Relaxed point defects in GeSiS4 (I-4)

Each is one defect in a periodic cell, named by the atoms that it adds and removes. Nearby atoms may have rearranged, and its site needn't be the most stable one. Unless it was free, the lattice is the bulk crystal's, which may come from another functional.

Ni in place of one Si atom (Ge8NiS32Si7, charge +2), relaxed in HSE06:
48
Lattice="-11.2317 0 0 0 -11.2317 0 -5.6159 -5.6159 8.8534" pbc="T T T"
Ge -0.127 -0.142 0.131
S -4.407 -9.793 1.065
S -6.833 -7.061 1.074
S -9.895 -4.162 1.144
S -4.328 -4.169 1.145
S -1.325 -1.675 1.173
S -6.834 -1.502 1.16
S -1.352 -6.462 1.27
Ni -11.322 -7.921 1.999
Si -5.651 -8.459 2.137
Si -5.577 -2.84 2.232
S -10.965 -10.073 2.257
Si -11.185 -2.897 2.27
S -1.618 -9.343 2.404
S -7.031 -9.648 3.218
S -4.213 -7.245 3.206
S -9.873 -7.033 3.238
S -4.185 -12.871 3.309
S -9.875 -12.841 3.329
S -6.929 -4.07 3.318
S -12.478 -4.178 3.387
Ge -8.415 -8.322 4.354
Ge -8.347 -14.026 4.464
Ge -2.905 -8.47 4.48
Ge -14.03 -2.937 4.459
S -3.995 -10.119 5.406
S -7.113 -12.489 5.502
S -9.673 -9.794 5.497
S -7.141 -6.884 5.505
S -12.752 -12.754 5.632
S -12.833 -7.13 5.646
S -4.089 -4.4 5.556
S -9.61 -4.183 5.674
Si -8.356 -11.108 6.541
Si -13.972 -11.357 6.65
Si -14.057 -5.661 6.686
Si -8.387 -5.599 6.662
S -6.956 -9.775 7.46
S -12.624 -15.67 7.633
S -12.641 -10.034 7.641
S -15.439 -12.479 7.733
S -9.694 -6.897 7.718
S -7.002 -15.616 7.807
S -9.562 -12.382 7.754
S -15.269 -6.813 8.04
Ge -5.587 -11.006 8.687
Ge -11.159 -11.222 8.826
Ge -11.219 -5.701 8.824

Ni in place of one Si atom (Ge8NiS32Si7, charge +1, atomic moments summing to 2.2 μB), relaxed in HSE06:
48
Lattice="-11.2317 0 0 0 -11.2317 0 -5.6159 -5.6159 8.8534" pbc="T T T"
Ge -0.007 -0.06 0.01
S -4.366 -9.755 1.121
S -6.883 -7.083 1.11
S -4.377 -4.161 1.143
S -6.858 -1.454 1.138
S -1.274 -1.495 1.142
S -9.98 -4.157 1.165
S -1.265 -6.935 1.319
S -10.013 -9.938 1.359
Ni -11.239 -8.425 2.204
Si -5.622 -8.411 2.188
Si -11.236 -2.81 2.237
Si -5.613 -2.8 2.216
S -12.728 -9.672 3.076
S -9.748 -7.18 3.088
S -9.893 -12.782 3.3
S -4.252 -12.797 3.29
S -6.952 -9.666 3.278
S -4.278 -7.153 3.266
S -12.564 -4.064 3.322
S -6.961 -4.037 3.298
Ge -8.417 -14.024 4.435
Ge -8.38 -8.404 4.424
Ge -2.857 -8.421 4.408
Ge -2.825 -2.825 4.442
S -4.072 -9.911 5.532
S -9.681 -9.842 5.53
S -12.789 -7.017 5.546
S -12.815 -12.607 5.6
S -7.183 -12.558 5.574
S -7.152 -6.932 5.56
S -9.66 -4.268 5.568
S -4.064 -4.308 5.564
Si -8.44 -11.201 6.624
Si -14.027 -5.64 6.627
Si -14.058 -11.239 6.651
Si -8.403 -5.593 6.651
S -12.679 -15.62 7.691
S -7.025 -15.594 7.735
S -15.429 -12.468 7.741
S -9.768 -12.445 7.718
S -12.708 -9.974 7.7
S -7.091 -9.946 7.701
S -15.348 -6.886 7.748
S -9.737 -6.852 7.725
Ge -11.25 -11.21 8.849
Ge -11.221 -5.621 8.85
Ge -5.633 -11.172 8.852

Ni in place of one Si atom (Ge8NiS32Si7, atomic moments summing to 1.6 μB), relaxed in HSE06:
48
Lattice="-11.2317 0 0 0 -11.2317 0 -5.6159 -5.6159 8.8534" pbc="T T T"
Ge -0.029 -5.588 0.033
Ge -11.225 -0.029 0.045
S -4.372 -9.76 1.114
S -6.88 -7.081 1.099
S -4.385 -4.165 1.149
S -6.858 -1.456 1.146
S -1.26 -1.499 1.147
S -1.278 -7.001 1.215
S -9.99 -4.15 1.165
S -9.982 -9.884 1.264
Ni -11.235 -8.418 2.201
Si -5.622 -8.409 2.184
Si -11.234 -2.81 2.247
Si -5.615 -2.802 2.223
S -12.679 -9.685 3.156
S -9.805 -7.156 3.189
S -9.887 -12.783 3.311
S -4.253 -12.793 3.288
S -6.943 -9.661 3.277
S -4.288 -7.152 3.262
S -12.564 -4.062 3.335
S -6.96 -4.044 3.301
Ge -14.048 -14.047 4.443
Ge -8.423 -14.032 4.438
Ge -8.407 -8.395 4.388
Ge -2.828 -8.427 4.365
S -9.654 -9.87 5.521
S -4.06 -9.881 5.537
S -12.813 -6.991 5.534
S -12.817 -12.587 5.593
S -7.182 -12.579 5.58
S -7.161 -6.968 5.576
S -9.654 -4.282 5.57
S -4.064 -4.287 5.567
Si -14.059 -11.217 6.646
Si -8.422 -11.201 6.631
Si -14.046 -5.642 6.63
Si -8.401 -5.617 6.653
S -12.696 -15.622 7.698
S -7.049 -15.617 7.745
S -15.405 -12.443 7.745
S -9.763 -12.446 7.714
S -12.692 -9.967 7.696
S -7.066 -9.953 7.698
S -15.381 -6.879 7.729
S -9.758 -6.859 7.724
Ge -11.245 -11.218 8.842
Ge -11.23 -5.617 8.849

Ni in place of one Si atom (Ge8NiS32Si7, charge -1, atomic moments summing to 2.5 μB), relaxed in HSE06:
48
Lattice="-11.2317 0 0 0 -11.2317 0 -5.6159 -5.6159 8.8534" pbc="T T T"
Ge -11.184 -11.23 0.004
Ge -0.059 -5.621 0.008
S -9.953 -9.84 1.124
S -4.383 -9.771 1.137
S -6.869 -7.08 1.123
S -1.291 -7.033 1.11
S -10.006 -4.165 1.134
S -4.38 -4.165 1.15
S -6.862 -1.46 1.139
S -1.233 -1.475 1.114
Ni -11.233 -8.425 2.211
Si -5.623 -8.415 2.22
Si -11.231 -2.807 2.204
Si -5.616 -2.801 2.217
S -9.878 -12.792 3.284
S -4.254 -12.792 3.28
S -12.64 -9.705 3.306
S -6.961 -9.643 3.309
S -4.271 -7.187 3.295
S -9.834 -7.133 3.305
S -12.568 -4.043 3.308
S -6.958 -4.042 3.299
Ge -14.037 -14.037 4.437
Ge -8.432 -14.035 4.434
Ge -2.809 -8.471 4.417
Ge -8.438 -8.365 4.421
S -9.666 -9.885 5.531
S -12.804 -6.975 5.539
S -12.814 -12.573 5.582
S -7.188 -12.585 5.573
S -4.095 -9.863 5.616
S -7.154 -6.991 5.632
S -9.656 -4.28 5.57
S -4.055 -4.273 5.558
Si -14.07 -11.219 6.649
Si -8.421 -11.197 6.628
Si -14.046 -5.644 6.621
Si -8.397 -5.614 6.656
S -7.045 -9.948 7.65
S -12.699 -15.616 7.694
S -7.066 -15.605 7.737
S -15.386 -12.458 7.746
S -9.759 -12.447 7.716
S -12.687 -9.982 7.705
S -15.409 -6.893 7.652
S -9.769 -6.847 7.725
Ge -11.239 -16.839 8.848
Ge -11.24 -11.229 8.849

Ni in place of one Si atom (Ge8NiS32Si7, charge -2, atomic moments summing to 1.8 μB), relaxed in HSE06:
48
Lattice="-11.2317 0 0 0 -11.2317 0 -5.6159 -5.6159 8.8534" pbc="T T T"
Ge -0.125 -5.587 0.034
Ge -11.116 -0.036 0.039
S -4.388 -9.769 1.128
S -6.857 -7.083 1.111
S -10.01 -4.137 1.119
S -6.86 -1.456 1.149
S -1.233 -1.503 1.104
S -9.845 -10.014 1.199
S -1.402 -6.864 1.168
S -4.388 -4.169 1.159
Ni -11.234 -8.424 2.036
Si -5.62 -8.415 2.229
Si -11.232 -2.809 2.211
Si -5.617 -2.801 2.225
S -9.885 -12.808 3.318
S -4.249 -12.792 3.282
S -12.629 -9.724 3.285
S -6.951 -9.63 3.324
S -4.276 -7.196 3.308
S -9.837 -7.108 3.272
S -12.563 -4.033 3.342
S -6.965 -4.038 3.305
Ge -2.772 -8.514 4.368
Ge -8.475 -8.318 4.368
Ge -14.032 -14.027 4.458
Ge -8.436 -14.04 4.461
S -9.66 -9.878 5.495
S -12.805 -6.974 5.501
S -12.83 -12.565 5.622
S -7.188 -12.586 5.588
S -4.089 -9.845 5.629
S -7.157 -7.01 5.645
S -9.64 -4.277 5.618
S -4.053 -4.266 5.569
Si -8.423 -11.168 6.612
Si -14.045 -5.674 6.6
Si -14.101 -11.21 6.674
Si -8.369 -5.626 6.678
S -7.032 -9.908 7.583
S -15.422 -6.93 7.586
S -12.707 -15.636 7.683
S -9.756 -12.437 7.697
S -12.697 -9.977 7.718
S -9.766 -6.852 7.736
S -7.026 -15.646 7.774
S -15.427 -12.431 7.777
Ge -11.241 -16.837 8.844
Ge -11.237 -11.232 8.837

Ni in place of one Si atom (Ge8NiS32Si7, charge -3, atomic moments summing to 2.4 μB), loosely relaxed in HSE06:
48
Lattice="-11.2317 0 0 0 -11.2317 0 -5.6159 -5.6159 8.8534" pbc="T T T"
Ge -11.172 -0.043 0.015
Ge -5.623 -0.043 0.03
Ge -0.13 -5.527 0.052
S -4.266 -4.127 1.008
S -9.887 -10.002 1.147
S -4.372 -9.787 1.129
S -6.807 -7.073 1.075
S -1.286 -1.515 1.053
S -1.411 -6.831 1.163
S -10.037 -4.092 1.169
S -6.827 -1.511 1.199
Ni -11.257 -8.415 2.012
Si -5.603 -8.418 2.205
Si -5.542 -2.903 2.2
Si -11.268 -2.738 2.247
S -9.833 -7.111 3.234
S -6.786 -4.191 3.212
S -4.229 -12.827 3.274
S -12.624 -9.711 3.305
S -6.955 -9.612 3.292
S -4.273 -7.206 3.314
S -12.581 -4.028 3.345
S -10.028 -12.714 3.356
Ge -14.007 -8.512 4.391
Ge -8.476 -8.309 4.357
Ge -8.437 -2.847 4.415
Ge -14.037 -14.038 4.477
S -9.654 -9.849 5.498
S -12.796 -6.975 5.517
S -7.129 -12.497 5.568
S -4.085 -9.86 5.64
S -7.199 -6.978 5.636
S -4.06 -4.272 5.6
S -12.843 -12.582 5.665
S -9.749 -4.316 5.727
Si -8.354 -11.138 6.57
Si -14.058 -5.69 6.618
Si -14.097 -11.211 6.709
Si -8.458 -5.633 6.691
S -9.731 -12.412 7.616
S -7.051 -9.844 7.635
S -15.448 -6.942 7.584
S -12.72 -15.688 7.731
S -12.68 -9.975 7.725
S -7.066 -15.652 7.752
S -15.434 -12.406 7.823
S -9.751 -6.913 7.822
Ge -11.167 -11.221 8.808

Ni in place of one Si atom (Ge8NiS32Si7, charge -4, atomic moments summing to 3.1 μB), loosely relaxed in HSE06:
48
Lattice="-11.2317 0 0 0 -11.2317 0 -5.6159 -5.6159 8.8534" pbc="T T T"
Ge -11.203 -11.2 0.004
Ge -0.093 -5.597 0.117
Ge -5.54 -5.575 0.246
S -4.063 -3.799 0.903
S -6.963 -7.4 0.99
S -1.312 -1.488 0.985
S -4.396 -9.862 1.135
S -9.978 -9.821 1.072
S -1.3 -6.991 1.194
S -10.053 -4.069 1.205
S -6.802 -1.491 1.173
Si -5.403 -2.818 2.148
Si -5.715 -8.534 2.182
Si -11.309 -2.687 2.226
Ni -11.234 -8.449 2.386
S -6.619 -4.192 3.116
S -12.838 -9.821 3.232
S -10.11 -12.641 3.347
S -4.373 -7.265 3.255
S -9.665 -7.091 3.276
S -12.617 -3.966 3.333
S -4.266 -12.722 3.393
S -6.912 -9.744 3.444
Ge -8.388 -2.803 4.211
Ge -2.898 -8.555 4.371
Ge -8.394 -8.369 4.429
Ge -14.05 -13.971 4.5
S -12.87 -7.005 5.438
S -7.177 -12.577 5.546
S -9.644 -4.245 5.544
S -9.632 -9.847 5.579
S -4.068 -4.262 5.571
S -12.823 -12.58 5.716
S -4.131 -9.882 5.694
S -7.135 -6.988 5.681
Si -8.399 -11.242 6.631
Si -14.073 -5.686 6.574
Si -8.428 -5.578 6.599
Si -14.054 -11.17 6.761
S -12.715 -15.682 7.641
S -15.444 -6.896 7.62
S -9.79 -6.849 7.647
S -7.092 -15.597 7.714
S -9.771 -12.41 7.704
S -7.024 -9.97 7.654
S -12.651 -9.974 7.75
S -15.383 -12.4 7.857
Ge -11.253 -5.656 8.817
